Relaxed structures: Pnma MoGe2(001) on Fd-3m Ti2C(111)

3 cells of MoGe2(001) on 2 of Ti2C(111), with [100] along [10-1]; the film is strained by +1.9% and −3.9% in the plane and +0.6% along its normal. The learned potential PET-MAD placed the film on the substrate, for up to three pairs of terminations. DFT then relaxed up to 6 Å on each side of the interface, with the rest of the substrate held and the rest of the film rigid, and the same atoms of each slab alone.

The interface (24 C, 36 Ge, 18 Mo and 48 Ti atoms), relaxed in r2SCAN+rVV10:
126
Lattice="6.0895 0 0 0 10.5473 0 0 0 40.32" pbc="T T F"
Ti 1.581 0.913 6.95
Ti 4.626 6.187 6.95
Ti 4.503 0.916 6.951
Ti 3.043 3.446 6.951
Ti 6.083 3.515 6.986
Ti 1.458 6.19 6.951
Ti 6.088 8.72 6.951
Ti 3.038 8.789 6.986
C 3.044 -0.001 8.108
C 1.517 2.638 8.108
C 4.566 2.637 8.111
C 6.088 5.273 8.108
C 1.522 7.911 8.111
C 4.562 7.911 8.108
Ti 3.041 1.761 9.289
Ti 6.089 1.838 9.321
Ti 1.454 4.357 9.32
Ti 4.632 4.359 9.323
Ti 6.086 7.034 9.289
Ti 3.044 7.111 9.321
Ti 1.587 9.633 9.323
Ti 4.499 9.631 9.32
C 0 3.516 10.581
C 3.045 8.79 10.581
Ti 1.45 2.679 11.834
Ti 4.639 2.679 11.834
Ti 0 5.19 11.834
Ti 1.595 7.952 11.834
Ti 4.495 7.952 11.834
Ti 3.045 10.464 11.834
Ti 0 0 11.893
Ti 3.045 5.274 11.893
C 0 1.758 13.048
C 1.522 4.395 13.048
C 4.567 4.395 13.048
C 3.045 7.032 13.048
C 1.522 9.668 13.048
C 4.567 9.668 13.048
Ti 0 3.516 14.202
Ti 3.045 8.789 14.202
Ti 1.45 0.837 14.261
Ti 4.639 0.837 14.261
Ti 3.045 3.599 14.261
Ti 1.595 6.111 14.261
Ti 4.495 6.111 14.261
Ti 0 8.873 14.261
C 6.068 0.009 15.528
C 3.06 5.256 15.532
Ti 1.463 9.741 16.744
Ti 6.043 1.676 16.812
Ti 1.617 4.414 16.784
Ti 4.501 4.425 16.834
Ti 3.057 6.939 16.764
Ti 6.077 7.021 16.819
Ti 4.612 9.699 16.803
Ti 3.038 1.756 16.907
C 1.519 6.126 17.942
C 0.037 8.777 17.914
C 4.5 0.829 18.045
C 1.529 0.905 18.001
C 4.55 6.194 18.019
C 3.073 3.506 18.068
Ti 1.496 7.859 19.104
Ti 0.042 10.525 19.071
Ti 1.497 2.676 19.166
Ti 3.02 5.306 19.182
Ti 6.061 5.401 19.198
Ti 4.76 7.949 19.272
Ti 2.91 0.079 19.436
Ti 4.362 2.442 19.403
C 0.009 7.076 20.515
C 2.784 1.911 20.633
Ge 3.077 7.221 21.027
Ge 5.401 3.797 21.272
Ge 4.99 10.53 21.263
Mo 0.93 1.649 21.527
Mo 0.856 8.781 21.508
Mo 1.04 5.694 21.568
Mo 3.855 1.909 22.655
Mo 3.877 5.406 22.761
Mo 3.82 8.892 22.82
Ge 1.96 3.672 23.116
Ge 1.953 0.035 23.219
Ge 1.929 7.206 23.417
Ge 0.129 1.889 23.947
Ge 0.111 5.383 23.963
Ge 0.057 8.923 23.968
Ge 4.505 0.17 24.602
Ge 4.508 3.615 24.587
Ge 4.537 7.133 24.615
Ge 2.72 1.88 25.466
Ge 2.741 5.38 25.475
Ge 2.743 8.922 25.491
Mo 0.805 0.122 25.773
Mo 0.812 3.636 25.765
Mo 0.807 7.155 25.811
Mo 3.856 0.118 27.115
Mo 3.856 3.634 27.115
Mo 3.856 7.149 27.115
Ge 5.785 1.882 27.448
Ge 5.785 5.398 27.448
Ge 5.785 8.914 27.448
Ge 1.498 0.119 28.276
Ge 1.498 3.634 28.276
Ge 1.498 7.15 28.276
Ge 3.185 1.876 28.93
Ge 3.185 5.392 28.93
Ge 3.185 8.908 28.93
Ge 4.978 0.116 29.791
Ge 4.978 3.632 29.791
Ge 4.978 7.148 29.791
Mo 0.821 1.876 30.106
Mo 0.821 5.392 30.106
Mo 0.821 8.908 30.106
Mo 3.895 1.873 31.389
Mo 3.895 5.389 31.389
Mo 3.895 8.905 31.389
Ge 1.984 0.118 31.677
Ge 1.984 3.634 31.677
Ge 1.984 7.149 31.677
Ge 0.141 1.865 32.689
Ge 0.141 5.381 32.689
Ge 0.141 8.896 32.689
Ge 4.384 0.109 33.399
Ge 4.384 3.624 33.399
Ge 4.384 7.14 33.399

The strained slab of Pnma MoGe2(001) alone (36 Ge and 18 Mo atoms), relaxed in r2SCAN+rVV10:
54
Lattice="6.0895 0 0 0 10.5473 0 0 0 25.6" pbc="T T F"
Ge 5.042 0.053 6.748
Ge 5.04 7.172 6.735
Ge 5.181 3.615 6.787
Mo 0.741 1.774 7.015
Mo 0.738 5.454 7.017
Mo 0.722 8.888 7.098
Ge 2.425 3.617 7.16
Mo 3.893 1.823 8.2
Mo 3.89 5.409 8.205
Mo 3.887 8.886 8.267
Ge 1.942 0.085 8.563
Ge 1.938 7.141 8.565
Ge 0.292 1.991 9.417
Ge 0.283 5.238 9.416
Ge 0.13 8.891 9.491
Ge 4.575 0.167 10.089
Ge 4.479 3.612 10.053
Ge 4.576 7.066 10.09
Ge 2.703 1.882 10.853
Ge 2.705 5.347 10.851
Ge 2.772 8.889 10.867
Mo 0.808 0.099 11.271
Mo 0.765 3.615 11.316
Mo 0.809 7.133 11.27
Mo 3.835 0.097 12.582
Mo 3.835 3.613 12.582
Mo 3.835 7.128 12.582
Ge 5.764 1.861 12.915
Ge 5.764 5.377 12.915
Ge 5.764 8.893 12.915
Ge 1.476 0.098 13.743
Ge 1.476 3.614 13.743
Ge 1.476 7.129 13.743
Ge 3.163 1.855 14.397
Ge 3.163 5.371 14.397
Ge 3.163 8.887 14.397
Ge 4.957 0.095 15.258
Ge 4.957 3.611 15.258
Ge 4.957 7.127 15.258
Mo 0.8 1.856 15.573
Mo 0.8 5.371 15.573
Mo 0.8 8.887 15.573
Mo 3.874 1.853 16.856
Mo 3.874 5.369 16.856
Mo 3.874 8.884 16.856
Ge 1.963 0.097 17.144
Ge 1.963 3.613 17.144
Ge 1.963 7.129 17.144
Ge 0.119 1.844 18.156
Ge 0.119 5.36 18.156
Ge 0.119 8.876 18.156
Ge 4.363 0.088 18.866
Ge 4.363 3.604 18.866
Ge 4.363 7.12 18.866

The interface (24 C, 36 Ge, 18 Mo and 48 Ti atoms), relaxed in r2SCAN+rVV10:
126
Lattice="6.0895 0 0 0 10.5473 0 0 0 40.96" pbc="T T F"
C 0 3.521 6.752
C 3.045 8.795 6.752
Ti 1.416 2.699 7.832
Ti 4.669 2.699 7.83
Ti 6.087 5.16 7.832
Ti 1.624 7.972 7.83
Ti 4.461 7.973 7.832
Ti 3.042 10.434 7.832
Ti 6.083 0.003 7.943
Ti 3.038 5.277 7.943
C 6.088 1.763 9.062
C 1.517 4.396 9.063
C 4.567 4.394 9.061
C 3.043 7.037 9.062
C 1.522 9.668 9.061
C 4.562 9.669 9.063
Ti 6.086 3.519 10.25
Ti 3.041 8.793 10.25
Ti 1.456 0.844 10.263
Ti 4.628 0.845 10.266
Ti 3.042 3.595 10.262
Ti 1.584 6.118 10.266
Ti 4.501 6.118 10.263
Ti 6.087 8.868 10.262
C 0 0 11.518
C 3.045 5.274 11.518
Ti 0 1.675 12.775
Ti 3.045 1.758 12.834
Ti 1.595 4.436 12.775
Ti 4.495 4.436 12.775
Ti 3.045 6.948 12.775
Ti 0 7.032 12.834
Ti 1.45 9.71 12.775
Ti 4.639 9.71 12.775
C 1.522 0.879 13.989
C 4.567 0.879 13.989
C 3.045 3.516 13.989
C 1.522 6.153 13.989
C 4.567 6.153 13.989
C 0 8.789 13.989
Ti 0 0 15.143
Ti 3.045 5.274 15.143
Ti 3.045 0.083 15.202
Ti 1.595 2.595 15.202
Ti 4.495 2.595 15.202
Ti 0 5.357 15.202
Ti 1.45 7.869 15.202
Ti 4.639 7.869 15.202
C 3.061 1.751 16.468
C 6.06 7.029 16.475
Ti 1.598 0.932 17.719
Ti 3.079 3.447 17.7
Ti 1.432 6.214 17.711
Ti 6.06 8.707 17.736
Ti 4.516 0.935 17.774
Ti 0.009 3.553 17.828
Ti 4.62 6.191 17.789
Ti 3.037 8.803 17.791
C 1.531 2.655 18.906
C 1.494 7.922 18.904
C 3.035 10.536 18.924
C 4.597 2.69 18.975
C 0.009 5.266 18.99
C 4.559 7.941 18.986
Ti 1.767 4.473 19.903
Ti 3.034 1.755 20.047
Ti 6.067 6.994 20.104
Ti 1.488 9.677 20.072
Ti 3.02 7.244 20.186
Ti 4.533 9.707 20.169
Ti 0.042 2.041 20.297
Ti 4.702 4.356 20.396
Ge 1.198 0.713 22.141
Ge 0.803 4.161 22.1
Ge 1.188 7.824 22.16
Mo 2.88 5.874 22.329
Mo 3.058 9.483 22.344
Mo 2.935 2.634 22.382
Mo 5.977 5.993 23.632
Mo 6.014 9.523 23.585
Mo 5.979 2.456 23.681
Ge 4.062 0.76 23.88
Ge 4.071 7.696 23.889
Ge 4.084 4.255 23.985
Ge 2.248 2.464 24.834
Ge 2.24 6.005 24.81
Ge 2.311 9.503 24.806
Ge 0.569 7.774 25.444
Ge 0.576 0.687 25.462
Ge 0.569 4.239 25.465
Ge 4.868 2.469 26.273
Ge 4.869 5.998 26.26
Ge 4.866 9.503 26.267
Mo 2.947 0.712 26.634
Mo 2.942 4.24 26.624
Mo 2.944 7.747 26.627
Mo 5.986 0.715 27.95
Mo 5.986 4.23 27.95
Mo 5.986 7.746 27.95
Ge 1.825 2.479 28.283
Ge 1.825 5.995 28.283
Ge 1.825 9.511 28.283
Ge 3.627 0.715 29.111
Ge 3.627 4.231 29.111
Ge 3.627 7.747 29.111
Ge 5.314 2.473 29.765
Ge 5.314 5.989 29.765
Ge 5.314 9.505 29.765
Ge 1.018 0.713 30.625
Ge 1.018 4.229 30.625
Ge 1.018 7.745 30.625
Mo 2.95 2.473 30.941
Mo 2.95 5.989 30.941
Mo 2.95 9.505 30.941
Mo 6.025 2.47 32.224
Mo 6.025 5.986 32.224
Mo 6.025 9.502 32.224
Ge 4.114 0.715 32.511
Ge 4.114 4.231 32.511
Ge 4.114 7.746 32.511
Ge 2.27 2.462 33.524
Ge 2.27 5.977 33.524
Ge 2.27 9.493 33.524
Ge 0.424 0.706 34.234
Ge 0.424 4.221 34.234
Ge 0.424 7.737 34.234

The interface (24 C, 36 Ge, 18 Mo and 48 Ti atoms), relaxed in r2SCAN+rVV10:
126
Lattice="6.0895 0 0 0 10.5473 0 0 0 40.32" pbc="T T F"
C 0 3.521 6.644
C 3.045 8.795 6.644
Ti 1.416 2.699 7.723
Ti 4.669 2.699 7.721
Ti 6.087 5.16 7.723
Ti 1.624 7.972 7.721
Ti 4.461 7.973 7.723
Ti 3.042 10.434 7.723
Ti 6.083 0.003 7.835
Ti 3.038 5.277 7.835
C 6.088 1.763 8.953
C 1.517 4.396 8.955
C 4.567 4.394 8.952
C 3.043 7.037 8.953
C 1.522 9.668 8.952
C 4.562 9.669 8.955
Ti 6.086 3.519 10.141
Ti 3.041 8.793 10.141
Ti 1.456 0.844 10.154
Ti 4.628 0.845 10.157
Ti 3.042 3.595 10.154
Ti 1.584 6.118 10.157
Ti 4.501 6.118 10.154
Ti 6.087 8.868 10.154
C 0 0 11.409
C 3.045 5.274 11.409
Ti 0 1.675 12.667
Ti 3.045 1.758 12.726
Ti 1.595 4.436 12.667
Ti 4.495 4.436 12.667
Ti 3.045 6.948 12.667
Ti 0 7.032 12.726
Ti 1.45 9.71 12.667
Ti 4.639 9.71 12.667
C 1.522 0.879 13.88
C 4.567 0.879 13.88
C 3.045 3.516 13.88
C 1.522 6.153 13.88
C 4.567 6.153 13.88
C 0 8.789 13.88
Ti 0 0 15.035
Ti 3.045 5.274 15.035
Ti 3.045 0.083 15.094
Ti 1.595 2.595 15.094
Ti 4.495 2.595 15.094
Ti 0 5.357 15.094
Ti 1.45 7.869 15.094
Ti 4.639 7.869 15.094
C 3.059 1.757 16.357
C 6.072 7.022 16.363
Ti 1.614 0.885 17.593
Ti 4.503 0.902 17.626
Ti 3.068 3.421 17.63
Ti 1.42 6.156 17.612
Ti 4.625 6.159 17.64
Ti 6.081 3.496 17.7
Ti 3.04 8.722 17.687
Ti 6.073 8.676 17.652
C 1.525 2.611 18.774
C 1.515 7.825 18.837
C 3.061 10.505 18.803
C 4.586 2.623 18.883
C 6.072 5.223 18.864
C 4.533 7.886 18.87
Ti 0.021 1.633 19.88
Ti 3.03 1.748 19.945
Ti 1.536 4.364 19.991
Ti 3.06 6.915 20.023
Ti 6.037 6.991 19.951
Ti 1.632 9.534 19.958
Ti 4.362 9.554 20.136
Ti 4.782 4.247 20.229
Ge 0.144 10.248 21.737
Ge 0.961 2.813 21.875
Ge 1.301 6.358 21.924
Ge 2.786 0.848 22.342
Ge 3.035 4.533 22.253
Ge 2.894 8.34 22.253
Ge 4.776 6.441 23.1
Ge 4.745 2.834 23.261
Ge 4.7 9.904 23.484
Mo 0.602 4.615 23.611
Mo 0.596 8.175 23.561
Mo 0.575 1.146 23.739
Mo 3.583 4.656 24.814
Mo 3.569 1.121 24.883
Mo 3.566 8.135 24.856
Ge 1.682 2.91 25.33
Ge 1.657 6.401 25.269
Ge 1.655 9.901 25.314
Ge 5.936 8.138 26.048
Ge 5.922 1.131 26.128
Ge 5.926 4.649 26.064
Ge 4.258 2.898 26.701
Ge 4.255 6.394 26.691
Ge 4.258 9.896 26.718
Ge 2.467 1.12 27.551
Ge 2.467 4.636 27.551
Ge 2.467 8.151 27.551
Mo 0.538 2.884 27.885
Mo 0.538 6.4 27.885
Mo 0.538 9.915 27.885
Mo 3.594 2.879 29.169
Mo 3.594 6.395 29.169
Mo 3.594 9.911 29.169
Ge 5.542 1.123 29.622
Ge 5.542 4.639 29.622
Ge 5.542 8.155 29.622
Ge 1.294 2.881 30.395
Ge 1.294 6.397 30.395
Ge 1.294 9.912 30.395
Ge 3.054 1.121 31.06
Ge 3.054 4.637 31.06
Ge 3.054 8.153 31.06
Mo 0.609 1.125 32.228
Mo 0.609 4.64 32.228
Mo 0.609 8.156 32.228
Ge 4.844 2.881 32.455
Ge 4.844 6.397 32.455
Ge 4.844 9.913 32.455
Mo 3.43 1.121 33.511
Mo 3.43 4.637 33.511
Mo 3.43 8.153 33.511
Ge 1.703 2.88 33.752
Ge 1.703 6.396 33.752
Ge 1.703 9.911 33.752

The strained slab of Pnma MoGe2(001) alone (36 Ge and 18 Mo atoms), relaxed in r2SCAN+rVV10:
54
Lattice="6.0895 0 0 0 10.5473 0 0 0 25.6" pbc="T T F"
Ge 0.851 2.831 6.628
Ge 0.85 6.361 6.629
Ge 0.89 9.869 6.617
Ge 2.655 1.092 7.439
Ge 2.628 4.597 7.431
Ge 2.655 8.101 7.438
Ge 4.867 2.832 8.497
Ge 4.867 6.358 8.498
Ge 4.873 9.869 8.498
Mo 0.575 1.077 8.84
Mo 0.561 4.596 8.841
Mo 0.575 8.114 8.84
Mo 3.573 1.08 9.965
Mo 3.571 4.595 9.963
Mo 3.573 8.11 9.965
Ge 1.651 2.839 10.439
Ge 1.65 6.352 10.438
Ge 1.653 9.869 10.442
Ge 5.925 1.08 11.249
Ge 5.925 8.112 11.249
Ge 5.923 4.596 11.251
Ge 4.241 2.837 11.842
Ge 4.241 6.353 11.842
Ge 4.244 9.868 11.844
Ge 2.46 1.076 12.706
Ge 2.46 4.591 12.706
Ge 2.46 8.107 12.706
Mo 0.53 2.84 13.041
Mo 0.53 6.356 13.041
Mo 0.53 9.871 13.041
Mo 3.587 2.835 14.325
Mo 3.587 6.351 14.325
Mo 3.587 9.867 14.325
Ge 5.534 1.079 14.778
Ge 5.534 4.595 14.778
Ge 5.534 8.111 14.778
Ge 1.286 2.837 15.551
Ge 1.286 6.353 15.551
Ge 1.286 9.868 15.551
Ge 3.047 1.077 16.216
Ge 3.047 4.593 16.216
Ge 3.047 8.109 16.216
Mo 0.602 1.081 17.384
Mo 0.602 4.596 17.384
Mo 0.602 8.112 17.384
Ge 4.837 2.837 17.61
Ge 4.837 6.353 17.61
Ge 4.837 9.869 17.61
Mo 3.422 1.077 18.667
Mo 3.422 4.593 18.667
Mo 3.422 8.109 18.667
Ge 1.696 2.836 18.908
Ge 1.696 6.351 18.908
Ge 1.696 9.867 18.908
